Crystal record: Cs4CuAgAs2 (C2/m)

This crystal was modelled from Cs2AgAs (Cmcm; itself a constructed crystal) by replacing 50% of the Ag by Cu in an ordered pattern.

How was it computed?
HSE06: hybrid DFT (VASP), gave the structure
r2SCAN: meta-GGA DFT (VASP), relaxed for itself
PET-MAD-S 1.6: machine-learned potential, relaxed for itself
SCAN: meta-GGA DFT (GPAW), at the HSE06 geometry

Computing times, on virtual CPUs of a shared Intel Xeon server
Method | k-points | One run
HSE06 (VASP) | 2×2×2 | not given
r2SCAN (VASP) | 4×4×4 | not given
SCAN (GPAW) | 4×4×4 | 6.1 min on 4 CPUs
MS-PBEl (VASP) | 4×4×4 | not given
DD-r2SCANH (VASP) | 2×2×2 | not given
PET-MAD-S 1.6 | n/a | under 1 s on 1 CPU
One run is the wall time to compute the 8-atom cell from scratch, at fixed geometry with those k-points, plus any analysis of its bands, orbitals and charges, which differs between methods. One run of DD-r2SCANH (VASP) leaves out the run for its permittivity. Semilocal runs correct the energies, forces and stresses of HSE06 (VASP) for a coarse k-mesh, and a single run's time leaves them out.

The HSE06 k-mesh is coarse, which can put its gap about 0.1 eV off.

Where are the atoms?
The crystal is monoclinic, C2/m (No. 12), with a = 8.014 Å, b = 11.227 Å, c = 6.520 Å, β = 90.9°. Its sites are As 4i (0.228, 0, 0.233); Cu 2a (0, 0, 0); Ag 2c (0, 0, 1/2); Cs 8j (0.150, 0.3317, 0.250).

What does the calculation predict?
Property | Method and value
Band gap (eV) | HSE06 gives 1.69, r2SCAN gives 1.22, SCAN gives 1.25
Formation energy (eV/atom) | HSE06 gives −0.403, r2SCAN gives −0.457, PET-MAD-S 1.6 gives −0.449
Volume per atom (Å³) | HSE06 gives 36.66, r2SCAN gives 36.10, PET-MAD-S 1.6 gives 36.06
Bulk modulus (GPa) | HSE06 gives 17, r2SCAN gives 18, PET-MAD-S 1.6 gives 17
Harmonic-mean electron mass (m_e) | r2SCAN gives 0.420, SCAN gives 0.433
Harmonic-mean hole mass (m_e) | r2SCAN gives 1.18, SCAN gives 1.22
Shear modulus (GPa) | HSE06 gives 5, r2SCAN gives 6, PET-MAD-S 1.6 gives 7

Local-orbital vdW-DF2 in the program SIESTA disagrees on the harmonic-mean electron mass, giving 0.242 m_e.

What is known of its stability?
At 0 K, PBEsol in the program GPAW finds no imaginary vibration at the zone centre.